Relaxed structures: Imma MgB7(011) on P21/c TaON(100)

2 cells of MgB7(011) on 3 of TaON(100), with [11-1] along [011]; the film is strained by +4.3% and −4.7% in the plane and +0.0% along its normal. The learned potential PET-MAD placed the film on the substrate, for up to three pairs of terminations. DFT then relaxed up to 6 Å on each side of the interface, with the rest of the substrate held and the rest of the film rigid, and the same atoms of each slab alone.

The interface (168 B, 24 Mg, 48 N, 48 O and 48 Ta atoms), relaxed in r2SCAN+rVV10:
336
Lattice="5.0313 5.1739 0 -10.0627 5.1739 0 0 0 51.2" pbc="T T F"
O -3.683 2.797 6.564
O 1.349 2.797 6.564
O -8.894 5.383 6.565
O -3.862 5.383 6.565
O 1.169 5.383 6.565
O -3.683 7.971 6.564
Ta -4.674 3.987 7.71
Ta 0.358 3.987 7.71
Ta -7.905 6.575 7.707
Ta -2.874 6.575 7.707
Ta 2.158 6.575 7.707
Ta -4.674 9.161 7.71
N -1.252 2.757 8.3
N -6.296 5.346 8.297
N -1.265 5.346 8.297
N 3.767 5.346 8.297
N -6.283 7.931 8.3
N -1.252 7.931 8.3
N -3.812 2.645 9.052
N 1.22 2.645 9.052
N -8.768 5.233 9.052
N -3.737 5.233 9.052
N 1.295 5.233 9.052
N -3.812 7.819 9.052
Ta -0.277 1.399 9.666
Ta -7.27 3.986 9.664
Ta -2.238 3.986 9.664
Ta 2.793 3.986 9.664
Ta -5.309 6.573 9.666
Ta -0.277 6.573 9.666
O -1.636 2.288 10.792
O -5.911 4.876 10.791
O -0.88 4.875 10.791
O 4.152 4.875 10.791
O -6.667 7.462 10.792
O -1.636 7.462 10.792
O 0.857 1.373 11.445
O -3.372 3.96 11.444
O 1.659 3.96 11.444
O -4.174 6.547 11.445
O 0.858 6.547 11.445
O -3.372 9.134 11.444
Ta -2.74 2.242 12.549
Ta -4.807 4.829 12.549
Ta 0.225 4.829 12.549
Ta -7.772 7.416 12.549
Ta -2.74 7.416 12.549
Ta -4.807 10.003 12.549
N -1.29 0.995 13.28
N -6.257 3.582 13.28
N -1.226 3.582 13.28
N -6.321 6.169 13.28
N -1.29 6.169 13.28
N -6.257 8.756 13.28
N -3.805 3.473 13.839
N 1.226 3.473 13.839
N -8.773 6.06 13.839
N -3.742 6.06 13.839
N 1.29 6.06 13.839
N -3.805 8.647 13.839
Ta -0.225 2.226 14.57
Ta -7.322 4.813 14.57
Ta -2.291 4.813 14.57
Ta 2.74 4.813 14.57
Ta -5.256 7.4 14.57
Ta -0.225 7.4 14.57
O -0.864 0.496 15.695
O -1.652 3.083 15.695
O -5.895 5.67 15.695
O -0.864 5.67 15.695
O -6.683 8.257 15.695
O -1.652 8.257 15.695
O -4.168 2.208 16.313
O 0.864 2.208 16.313
O -8.411 4.795 16.313
O -3.379 4.795 16.313
O 1.652 4.795 16.313
O -4.168 7.382 16.313
Ta 0.225 0.478 17.437
Ta -2.74 3.065 17.437
Ta 2.291 3.065 17.437
Ta -4.807 5.652 17.437
Ta 0.225 5.652 17.437
Ta -2.74 8.239 17.437
N -1.29 1.818 18.168
N -6.257 4.405 18.168
N -1.226 4.405 18.168
N 3.805 4.405 18.168
N -6.321 6.992 18.168
N -1.29 6.992 18.168
N 1.29 1.709 18.727
N -3.805 4.296 18.727
N 1.226 4.296 18.727
N -3.742 6.883 18.727
N 1.29 6.883 18.727
N -3.805 9.47 18.727
Ta -5.256 3.049 19.459
Ta -0.225 3.049 19.459
Ta -7.322 5.636 19.459
Ta -2.291 5.636 19.459
Ta 2.74 5.636 19.459
Ta -5.256 8.223 19.459
O -0.848 1.323 20.569
O -6.683 3.905 20.6
O -1.659 3.914 20.572
O 3.37 3.913 20.573
O -5.885 6.492 20.567
O -0.87 6.508 20.594
O -4.156 3.019 21.214
O 0.871 3.026 21.204
O -8.412 5.601 21.232
O -3.396 5.61 21.197
O 1.625 5.614 21.191
O -4.143 8.201 21.216
Ta 0.247 1.36 22.339
Ta -2.742 3.916 22.31
Ta 2.252 3.935 22.313
Ta -4.808 6.518 22.307
Ta 0.239 6.506 22.331
Ta -2.731 9.118 22.373
N -1.299 2.651 22.945
N -6.324 7.819 22.934
N -6.255 5.247 23.013
N -1.227 5.239 22.967
N 3.79 5.258 22.969
N -1.247 7.842 23.11
N -3.752 2.6 23.713
N 1.274 2.653 23.702
N -3.785 5.198 23.656
N 1.236 5.189 23.67
N -3.781 7.783 23.716
N -8.848 5.218 23.782
Ta -2.275 6.468 24.237
Ta -5.318 9.071 24.198
Ta -2.267 1.348 24.251
Ta -0.258 3.925 24.349
Ta -7.336 6.534 24.27
Ta -5.182 3.941 24.359
O -1.025 2.341 25.382
O -1.553 5.08 25.418
O -6.452 5.07 25.474
O -6.209 7.757 25.492
O 3.69 5.055 25.568
O -1.549 7.685 25.814
Mg -0.047 1.031 26.629
B -4.041 3.545 26.737
B 2.708 5.226 26.715
B 0.981 4.823 26.779
B -0.31 7.518 26.831
B -6.603 4.897 26.921
B -6.5 7.984 26.898
B 1.881 2.185 27.021
B 0.54 3.241 27.126
B -4.605 5.055 27.076
B -2.012 8.363 27.145
Mg -2.121 5.075 27.235
B 0.241 6.137 27.584
B 2.169 3.788 27.65
B -7.205 6.237 27.712
B -5.483 3.814 27.761
B -1.969 1.25 27.945
B -2.738 2.879 27.92
B -4.376 6.401 28.038
B -5.189 7.974 27.995
B -0.898 2.702 28.172
B -3.349 7.814 28.173
B 1.528 6.729 28.752
B -5.933 6.716 28.886
B -0.672 1.218 29.179
B -1.887 3.78 29.217
Mg 0.459 4.721 29.233
Mg -0.826 7.293 29.241
B -4.348 8.947 29.16
Mg -7.148 4.744 29.29
B -3.117 6.367 29.252
Mg 1.725 2.145 29.373
B -9.367 5.4 29.372
B -1.702 5.41 29.368
B -5.014 4.034 29.544
B 2.64 4.049 29.455
B -3.512 3.112 29.592
B 2.768 5.7 29.567
B -5.95 8.3 29.631
B -4.742 5.677 29.666
B -0.609 2.779 29.982
B -3.082 7.946 30.005
B 1.791 6.836 30.61
B -5.715 6.857 30.671
B -1.4 1.439 30.848
B -2.179 3.085 30.848
B 0.825 3.39 30.911
B -3.881 6.606 30.898
B -4.64 8.273 30.856
B -1.643 8.57 30.897
B -8.633 5.694 30.964
B -1.084 5.683 30.956
B -7.074 6.371 31.67
B 0.473 6.371 31.67
B 1.374 2.043 31.81
Mg -4.671 4.226 31.842
Mg 2.876 4.226 31.842
B -7.477 4.636 31.796
B 0.07 4.636 31.796
B -1.142 7.217 31.81
B -0.035 0.853 31.96
B -1.771 4.391 31.962
B -2.55 6.027 31.96
B -4.286 9.565 31.962
B -6.83 5.486 33.215
B 0.717 5.486 33.215
B -7.615 7.123 33.211
B -0.068 7.123 33.211
Mg -2.218 2.144 33.324
Mg -4.734 7.317 33.324
B 0.611 1.702 33.378
B -8.243 4.298 33.365
B -0.696 4.298 33.365
B -1.905 6.876 33.378
B -9.855 5.143 33.503
B -2.308 5.143 33.503
B -0.2 2.943 34.229
B -8.277 5.832 34.237
B -0.73 5.832 34.237
B -2.716 8.117 34.229
B -4.729 3.225 34.326
B 2.818 3.225 34.326
B -5.504 4.875 34.321
B 2.043 4.875 34.321
B -3.661 4.64 34.551
B 3.886 4.64 34.551
B -6.298 3.538 35.193
B 1.249 3.538 35.193
B -1.924 2.24 35.629
B -3.42 3.175 35.558
B -4.633 5.764 35.573
B 2.913 5.764 35.573
B -4.439 7.414 35.629
B -5.936 8.349 35.558
Mg 0.189 1.555 35.779
Mg -1.063 4.143 35.782
Mg -2.327 6.729 35.779
Mg -3.579 9.317 35.782
B -7.758 6.048 35.931
B -0.21 6.048 35.931
B -6.261 5.113 36.008
B 1.286 5.113 36.008
B -7.564 7.697 35.992
B -0.017 7.697 35.992
B -3.384 4.746 36.372
B 4.163 4.746 36.372
B -6.021 3.65 37.012
B 1.526 3.65 37.012
B -4.176 3.414 37.246
B -4.954 5.064 37.238
B 2.593 5.064 37.238
B -6.692 8.588 37.246
B -1.402 2.455 37.326
B -9.484 5.341 37.332
B -1.937 5.341 37.332
B -3.918 7.629 37.326
B 0.177 3.145 38.06
B -2.339 8.319 38.06
B -0.227 1.41 38.185
B -1.439 3.991 38.199
Mg -7.483 6.173 38.232
Mg 0.064 6.173 38.232
B -2.743 6.583 38.185
B -3.954 9.165 38.199
B -2.847 2.8 38.35
B -5.363 7.974 38.35
B -2.067 1.165 38.351
B -4.583 6.339 38.351
B 0.421 2.259 39.605
B -0.365 3.897 39.601
B -2.095 7.433 39.605
B -2.88 9.071 39.601
Mg -5.031 4.091 39.714
Mg 2.516 4.091 39.714
B -0.992 1.072 39.755
B -2.201 3.65 39.768
B -3.508 6.246 39.755
B -4.717 8.823 39.768
B -2.605 1.917 39.893
B -5.121 7.091 39.893
B -1.041 2.6 40.602
B -3.556 7.774 40.602
B -3.044 4.872 40.679
B 4.503 4.872 40.679
B -7.518 5.206 40.691
B 0.03 5.206 40.691
B -8.284 6.842 40.67
B -0.737 6.842 40.67
B -6.442 6.629 40.94
B 1.105 6.629 40.94
B -9.086 5.498 41.547
B -1.538 5.498 41.547
B -4.902 2.602 41.936
B -4.657 4.264 41.921
B 2.89 4.264 41.921
B -7.418 7.776 41.936
B -6.182 5.176 41.95
B 1.365 5.176 41.95
B -0.283 2.904 42.12
B -2.799 8.078 42.12
Mg -1.323 1.016 42.283
B 1.049 1.89 42.326
Mg -2.51 3.542 42.337
Mg -3.839 6.19 42.283
B -1.467 7.064 42.326
Mg -5.026 8.716 42.337
B -7.804 4.519 42.354
B -0.257 4.519 42.354
B -6.239 6.75 42.776
B 1.308 6.75 42.776
B -8.823 5.588 43.396
B -1.276 5.588 43.396
B -6.987 5.422 43.624
B 0.561 5.422 43.624
B -7.781 7.046 43.605
B -0.234 7.046 43.605
B -4.244 4.449 43.665
B 3.303 4.449 43.665
B -2.49 2.022 44.193
B -5.006 7.196 44.193
B -2.697 5.054 44.331
B 4.849 5.054 44.331
Mg 0.187 2.767 44.436
Mg -2.329 7.941 44.436
B -3.241 3.426 44.633
B -5.691 4.766 44.579
B 1.856 4.766 44.579
B -4.103 5.916 44.591
B 3.444 5.916 44.591
B -5.756 8.599 44.633
B -4.983 3.245 44.663
B 2.564 3.245 44.663

The strained slab of Imma MgB7(011) alone (168 B and 24 Mg atoms), relaxed in r2SCAN+rVV10:
192
Lattice="5.0313 5.1739 0 -10.0627 5.1739 0 0 0 32" pbc="T T F"
B -4.582 4.747 7.05
B 2.966 4.748 7.05
B -6.307 4.519 7.052
B 1.242 4.52 7.052
B -3.755 3.353 7.213
Mg -9.78 5.351 7.211
Mg -2.234 5.352 7.211
B -8.07 7.144 7.168
B -0.524 7.143 7.168
B -6.27 8.527 7.213
B 0.652 2.879 7.415
B -1.865 8.053 7.415
B -7.118 5.886 7.532
B 0.43 5.886 7.531
B -5.293 3.485 8.059
B 2.254 3.485 8.058
B -2.584 2.54 8.151
B -4.338 6.087 8.168
B 3.209 6.087 8.168
B -5.099 7.713 8.151
B -0.769 2.363 8.397
B -3.285 7.537 8.397
B -5.854 6.394 8.997
B 1.693 6.394 8.997
B -0.573 0.899 9.442
B -1.765 3.444 9.408
Mg -7.059 4.395 9.383
Mg 0.488 4.395 9.383
B -3.089 6.073 9.442
B -4.28 8.618 9.408
Mg -8.261 6.964 9.526
Mg -0.714 6.964 9.525
B -9.278 5.071 9.612
B -1.731 5.071 9.613
B -3.406 2.792 9.835
B -4.906 3.708 9.823
B 2.641 3.708 9.823
B -4.685 5.357 9.836
B 2.862 5.357 9.836
B -5.921 7.966 9.835
B -0.497 2.459 10.227
B -3.012 7.633 10.227
B -5.648 6.52 10.856
B 1.9 6.52 10.856
B -1.297 1.123 11.097
B -2.058 2.763 11.078
B 0.958 3.091 11.109
B -3.813 6.297 11.097
B -4.574 7.937 11.077
B -1.557 8.265 11.109
B -8.54 5.371 11.18
B -0.993 5.371 11.18
B -6.987 6.053 11.889
B 0.56 6.053 11.889
B 1.46 1.725 12.029
B -7.391 4.317 12.015
B 0.156 4.317 12.015
B -1.056 6.899 12.029
Mg -4.585 3.907 12.062
Mg 2.962 3.907 12.062
B 0.052 0.534 12.179
B -1.684 4.073 12.181
B -2.464 5.708 12.179
B -4.2 9.247 12.181
B -6.743 5.167 13.435
B 0.804 5.167 13.435
B -7.529 6.805 13.431
B 0.018 6.805 13.431
Mg -2.132 1.825 13.544
Mg -4.648 6.999 13.544
B 0.697 1.384 13.598
B -0.609 3.98 13.585
B -1.818 6.558 13.598
B -3.125 9.154 13.585
B -2.222 4.825 13.722
B -4.738 9.999 13.722
B -0.114 2.625 14.448
B -2.629 7.799 14.448
B -4.643 2.906 14.545
B -5.418 4.557 14.54
B 2.129 4.556 14.54
B -8.191 5.514 14.457
B -0.644 5.514 14.457
B -7.159 8.08 14.545
B -3.575 4.321 14.77
B 3.972 4.321 14.77
B -6.212 3.219 15.412
B 1.335 3.219 15.412
B -1.837 1.921 15.848
B -3.333 2.857 15.777
B -4.547 5.446 15.792
B 3 5.446 15.792
B -4.353 7.095 15.848
B -5.849 8.03 15.777
Mg 0.275 1.236 15.999
Mg -0.977 3.825 16.001
Mg -2.24 6.41 15.999
Mg -3.492 8.999 16.001
B -6.175 4.795 16.228
B 1.372 4.795 16.228
B -7.671 5.73 16.15
B -0.124 5.73 16.15
B -7.478 7.379 16.212
B 0.069 7.379 16.212
B -3.297 4.428 16.591
B 4.25 4.428 16.591
B -5.934 3.332 17.231
B 1.613 3.332 17.231
B -1.316 2.137 17.546
B -4.09 3.095 17.466
B -4.868 4.746 17.458
B 2.679 4.746 17.458
B -3.831 7.311 17.546
B -6.606 8.269 17.466
B -9.398 5.023 17.552
B -1.851 5.023 17.552
B 0.263 2.826 18.279
B -2.253 8 18.279
B -0.141 1.091 18.405
B -1.352 3.672 18.419
B -2.656 6.265 18.405
B -3.868 8.846 18.419
Mg -7.397 5.855 18.452
Mg 0.15 5.855 18.452
B -2.761 2.482 18.569
B -4.497 6.021 18.571
B 3.05 6.021 18.571
B -5.276 7.656 18.569
B 0.507 1.941 19.825
B -0.278 3.578 19.82
B -2.009 7.115 19.825
B -2.794 8.752 19.82
Mg -4.944 3.773 19.934
Mg 2.603 3.773 19.934
B -0.906 0.753 19.974
B -2.115 3.331 19.988
B -3.422 5.927 19.974
B -4.631 8.505 19.988
B -2.519 1.598 20.112
B -5.035 6.772 20.112
B -0.955 2.282 20.821
B -3.47 7.456 20.821
B -2.957 4.554 20.899
B -7.431 4.888 20.911
B 0.116 4.888 20.911
B -8.198 6.523 20.89
B -0.651 6.523 20.89
B -5.473 9.728 20.899
B -6.355 6.311 21.16
B 1.192 6.311 21.16
B -8.999 5.18 21.767
B -1.452 5.18 21.767
B -4.571 3.946 22.141
B 2.976 3.946 22.141
B -6.095 4.858 22.17
B 1.452 4.858 22.17
B -7.332 7.458 22.156
B 0.215 7.458 22.156
B -0.197 2.586 22.34
B -2.713 7.76 22.34
Mg -1.237 0.698 22.502
B 1.135 1.572 22.546
Mg -3.752 5.872 22.502
B -1.38 6.745 22.546
Mg -2.424 3.224 22.556
B -7.718 4.201 22.574
B -0.171 4.201 22.574
Mg -4.939 8.398 22.556
B -6.153 6.432 22.995
B 1.395 6.432 22.995
B -8.737 5.269 23.616
B -1.19 5.269 23.616
B -6.9 5.104 23.843
B 0.647 5.104 23.843
B -7.694 6.728 23.825
B -0.147 6.728 23.825
B -4.157 4.131 23.884
B 3.39 4.131 23.884
B -2.404 1.703 24.413
B -4.919 6.877 24.413
B -2.611 4.736 24.551
B -5.127 9.91 24.551
Mg 0.273 2.449 24.656
Mg -2.243 7.623 24.656
B -5.605 4.447 24.799
B 1.942 4.447 24.799
B -4.017 5.598 24.81
B 3.53 5.598 24.81
B -4.897 2.927 24.883
B 2.65 2.927 24.883
B -3.154 3.107 24.852
B -5.67 8.281 24.852
